Relaxed structures from a DFT study of these cases:
- a parallel bilayer of H-MoTe2 in AbA BcB stacking; at -4% biaxial strain, sites lettered from the bottom, anions in capitals
- a parallel bilayer of H-MoTe2 midway between AbA BcB and AbA CaC stacking; at -4% biaxial strain, sites lettered from the bottom, anions in capitals
- a parallel bilayer of H-MoTe2 in AbA AbA stacking; at -4% biaxial strain, sites lettered from the bottom, anions in capitals
- a parallel bilayer of H-MoTe2 sliding from AbA BcB to AbA CaC stacking; at -4% biaxial strain, sites lettered from the bottom, anions in capitals
- a parallel bilayer of H-MoTe2 with its upper layer shifted 1/6 of the cell's long diagonal from AbA AbA stacking; at -4% biaxial strain, sites lettered from the bottom, anions in capitals
- a parallel bilayer of H-MoTe2 with its upper layer shifted 5/12 of the cell's long diagonal from AbA AbA stacking; at -4% biaxial strain, sites lettered from the bottom, anions in capitals

They can include metastable forms, forms that only their symmetry keeps from distorting, and reference structures, such as a clean host or a free molecule. Many lattices were held, and may come from another functional.

A free-standing sheet (1 Mo and 2 Te atoms), relaxed in r2SCAN+rVV10:
3
Lattice="2.9399 -1.6974 0 2.9399 1.6974 0 0 0 18" pbc="T T F"
Te 0 0 7.147
Mo 1.96 0 9
Te 0 0 10.853

A free-standing sheet (2 Mo and 4 Te atoms), relaxed in r2SCAN+rVV10:
6
Lattice="2.9399 -1.6974 0 2.9399 1.6974 0 0 0 25" pbc="T T F"
Te 0 0 6.661
Mo 1.96 0 8.513
Te 0 0 10.368
Te 0 0 14.632
Mo 1.96 0 16.487
Te 0 0 18.339

A free-standing sheet (2 Mo and 4 Te atoms), relaxed in r2SCAN+rVV10 with the layers' lateral shift held:
6
Lattice="2.9399 -1.6974 0 2.9399 1.6974 0 0 0 25" pbc="T T F"
Te 0.003 0 6.789
Mo 1.96 0 8.642
Te 5.876 0 10.497
Te 0.983 0 14.503
Mo 2.94 0 16.358
Te 0.977 0 18.211

A free-standing sheet (2 Mo and 4 Te atoms), relaxed in r2SCAN+rVV10:
6
Lattice="2.9399 -1.6974 0 2.9399 1.6974 0 0 0 25" pbc="T T F"
Te 0 0 6.961
Mo 1.96 0 8.813
Te 0 0 10.669
Te 1.96 0 14.332
Mo 3.92 0 16.186
Te 1.96 0 18.039

A free-standing sheet (2 Mo and 4 Te atoms), relaxed in r2SCAN+rVV10 with the layers' lateral shift held:
6
Lattice="2.9399 -1.6974 0 2.9399 1.6974 0 0 0 25" pbc="T T F"
Te 5.878 0 6.932
Mo 1.96 0 8.784
Te 0.002 0 10.639
Te 2.449 0 14.361
Mo 4.41 0 16.215
Te 2.451 0 18.068

A free-standing sheet (2 Mo and 4 Te atoms), relaxed in r2SCAN+rVV10 with the layers' lateral shift held:
6
Lattice="2.9399 -1.6974 0 2.9399 1.6974 0 0 0 25" pbc="T T F"
Te 0 0 6.904
Mo 1.96 0 8.756
Te 0 0 10.611
Te 2.94 0 14.389
Mo 4.9 0 16.244
Te 2.94 0 18.096

A free-standing sheet (1 Mo and 2 Te atoms), relaxed in r2SCAN+rVV10:
3
Lattice="2.9194 -1.6974 0 2.9194 1.6974 0 0 0 18" pbc="T T F"
Te 5.838 0 7.142
Mo 1.948 0 9
Te 5.838 0 10.858

A free-standing sheet (1 Mo and 2 Te atoms), relaxed in r2SCAN+rVV10:
3
Lattice="2.9605 -1.6974 0 2.9605 1.6974 0 0 0 18" pbc="T T F"
Te 0.001 0 7.152
Mo 1.972 0 9
Te 0.001 0 10.848

A free-standing sheet (1 Mo and 2 Te atoms), relaxed in rev-vdW-DF2:
3
Lattice="2.9288 -1.691 0 2.9288 1.691 0 0 0 18" pbc="T T F"
Te 0 0 7.129
Mo 1.953 0 9
Te 0 0 10.871

A free-standing sheet (2 Mo and 4 Te atoms), relaxed in rev-vdW-DF2:
6
Lattice="2.9288 -1.691 0 2.9288 1.691 0 0 0 25" pbc="T T F"
Te 0 0 6.67
Mo 1.953 0 8.541
Te 0 0 10.416
Te 0 0 14.584
Mo 1.953 0 16.459
Te 0 0 18.33

A free-standing sheet (2 Mo and 4 Te atoms), relaxed in rev-vdW-DF2 with the layers' lateral shift held:
6
Lattice="2.9288 -1.691 0 2.9288 1.691 0 0 0 25" pbc="T T F"
Te 0.004 0 6.795
Mo 1.953 0 8.666
Te 5.854 0 10.541
Te 0.98 0 14.459
Mo 2.929 0 16.334
Te 0.973 0 18.205

A free-standing sheet (2 Mo and 4 Te atoms), relaxed in rev-vdW-DF2:
6
Lattice="2.9288 -1.691 0 2.9288 1.691 0 0 0 25" pbc="T T F"
Te 0 0 6.986
Mo 1.953 0 8.856
Te 0 0 10.733
Te 1.953 0 14.269
Mo 3.905 0 16.142
Te 1.953 0 18.014

A free-standing sheet (2 Mo and 4 Te atoms), relaxed in rev-vdW-DF2 with the layers' lateral shift held:
6
Lattice="2.9288 -1.691 0 2.9288 1.691 0 0 0 25" pbc="T T F"
Te 5.856 0 6.95
Mo 1.953 0 8.82
Te 0.002 0 10.696
Te 2.439 0 14.304
Mo 4.393 0 16.179
Te 2.442 0 18.05

A free-standing sheet (2 Mo and 4 Te atoms), relaxed in rev-vdW-DF2 with the layers' lateral shift held:
6
Lattice="2.9288 -1.691 0 2.9288 1.691 0 0 0 25" pbc="T T F"
Te 0 0 6.921
Mo 1.953 0 8.792
Te 0 0 10.667
Te 2.929 0 14.333
Mo 4.882 0 16.208
Te 2.928 0 18.079

A free-standing sheet (1 Mo and 2 Te atoms), relaxed in rev-vdW-DF2:
3
Lattice="2.9083 -1.691 0 2.9083 1.691 0 0 0 18" pbc="T T F"
Te 5.816 0 7.124
Mo 1.941 0 9
Te 5.816 0 10.876

A free-standing sheet (1 Mo and 2 Te atoms), relaxed in rev-vdW-DF2:
3
Lattice="2.9493 -1.691 0 2.9493 1.691 0 0 0 18" pbc="T T F"
Te 0.001 0 7.133
Mo 1.964 0 9
Te 0.001 0 10.867

A free-standing sheet (1 Mo and 2 Te atoms), relaxed in optB86b-vdW:
3
Lattice="2.9251 -1.6888 0 2.9251 1.6888 0 0 0 18" pbc="T T F"
Te 0 0 7.127
Mo 1.95 0 9
Te 0 0 10.873

A free-standing sheet (2 Mo and 4 Te atoms), relaxed in optB86b-vdW:
6
Lattice="2.9251 -1.6888 0 2.9251 1.6888 0 0 0 25" pbc="T T F"
Te 0 0 6.666
Mo 1.95 0 8.538
Te 0 0 10.414
Te 0 0 14.586
Mo 1.95 0 16.462
Te 0 0 18.334

A free-standing sheet (2 Mo and 4 Te atoms), relaxed in optB86b-vdW with the layers' lateral shift held:
6
Lattice="2.9251 -1.6888 0 2.9251 1.6888 0 0 0 25" pbc="T T F"
Te 0.003 0 6.791
Mo 1.95 0 8.663
Te 5.847 0 10.539
Te 0.978 0 14.461
Mo 2.925 0 16.337
Te 0.972 0 18.209

A free-standing sheet (2 Mo and 4 Te atoms), relaxed in optB86b-vdW:
6
Lattice="2.9251 -1.6888 0 2.9251 1.6888 0 0 0 25" pbc="T T F"
Te 0 0 6.982
Mo 1.95 0 8.853
Te 0 0 10.73
Te 1.95 0 14.271
Mo 3.9 0 16.146
Te 1.95 0 18.018

A free-standing sheet (2 Mo and 4 Te atoms), relaxed in optB86b-vdW with the layers' lateral shift held:
6
Lattice="2.9251 -1.6888 0 2.9251 1.6888 0 0 0 25" pbc="T T F"
Te 5.848 0 6.944
Mo 1.95 0 8.816
Te 0.002 0 10.693
Te 2.436 0 14.308
Mo 4.388 0 16.183
Te 2.439 0 18.056

A free-standing sheet (2 Mo and 4 Te atoms), relaxed in optB86b-vdW with the layers' lateral shift held:
6
Lattice="2.9251 -1.6888 0 2.9251 1.6888 0 0 0 25" pbc="T T F"
Te 0 0 6.916
Mo 1.95 0 8.788
Te 0 0 10.664
Te 2.926 0 14.336
Mo 4.875 0 16.212
Te 2.925 0 18.084

A free-standing sheet (1 Mo and 2 Te atoms), relaxed in optB86b-vdW:
3
Lattice="2.9047 -1.6888 0 2.9047 1.6888 0 0 0 18" pbc="T T F"
Te 5.808 0 7.123
Mo 1.939 0 9
Te 5.808 0 10.877

A free-standing sheet (1 Mo and 2 Te atoms), relaxed in optB86b-vdW:
3
Lattice="2.9456 -1.6888 0 2.9456 1.6888 0 0 0 18" pbc="T T F"
Te 0.001 0 7.132
Mo 1.961 0 9
Te 0.001 0 10.868

A free-standing sheet (1 Mo and 2 Te atoms), relaxed in LDA:
3
Lattice="2.8805 -1.6631 0 2.8805 1.6631 0 0 0 18" pbc="T T F"
Te 0 0 7.142
Mo 1.92 0 9
Te 0 0 10.858

A free-standing sheet (2 Mo and 4 Te atoms), relaxed in LDA:
6
Lattice="2.8805 -1.6631 0 2.8805 1.6631 0 0 0 25" pbc="T T F"
Te 0 0 6.677
Mo 1.92 0 8.535
Te 0 0 10.395
Te 0 0 14.605
Mo 1.92 0 16.465
Te 0 0 18.323

A free-standing sheet (2 Mo and 4 Te atoms), relaxed in LDA with the layers' lateral shift held:
6
Lattice="2.8805 -1.6631 0 2.8805 1.6631 0 0 0 25" pbc="T T F"
Te 0.003 0 6.823
Mo 1.92 0 8.681
Te 5.758 0 10.542
Te 0.963 0 14.459
Mo 2.88 0 16.319
Te 0.958 0 18.177

A free-standing sheet (2 Mo and 4 Te atoms), relaxed in LDA:
6
Lattice="2.8805 -1.6631 0 2.8805 1.6631 0 0 0 25" pbc="T T F"
Te 0 0 7.059
Mo 1.92 0 8.915
Te 0 0 10.778
Te 1.92 0 14.223
Mo 3.841 0 16.083
Te 1.92 0 17.941

A free-standing sheet (2 Mo and 4 Te atoms), relaxed in LDA with the layers' lateral shift held:
6
Lattice="2.8805 -1.6631 0 2.8805 1.6631 0 0 0 25" pbc="T T F"
Te 5.759 0 7.011
Mo 1.92 0 8.868
Te 0.002 0 10.73
Te 2.399 0 14.27
Mo 4.321 0 16.131
Te 2.402 0 17.989

A free-standing sheet (2 Mo and 4 Te atoms), relaxed in LDA with the layers' lateral shift held:
6
Lattice="2.8805 -1.6631 0 2.8805 1.6631 0 0 0 25" pbc="T T F"
Te 5.76 0 6.977
Mo 1.92 0 8.834
Te 0 0 10.696
Te 2.881 0 14.304
Mo 4.801 0 16.166
Te 2.88 0 18.023

A free-standing sheet (1 Mo and 2 Te atoms), relaxed in LDA:
3
Lattice="2.8603 -1.6631 0 2.8603 1.6631 0 0 0 18" pbc="T T F"
Te 5.72 0 7.137
Mo 1.909 0 9
Te 5.72 0 10.863

A free-standing sheet (1 Mo and 2 Te atoms), relaxed in LDA:
3
Lattice="2.9007 -1.6631 0 2.9007 1.6631 0 0 0 18" pbc="T T F"
Te 0.001 0 7.147
Mo 1.931 0 9
Te 0.001 0 10.853

A free-standing sheet (2 Mo and 4 Te atoms), relaxed in r2SCAN+rVV10 with the layers' lateral shift held:
6
Lattice="2.9399 -1.6974 0 2.9399 1.6974 0 0 0 25" pbc="T T F"
Te 2.94 1.693 6.861
Mo 1.96 0 8.713
Te 2.94 -1.693 10.568
Te 2.94 0.42 14.432
Mo 4.9 0.425 16.287
Te 2.94 0.428 18.139
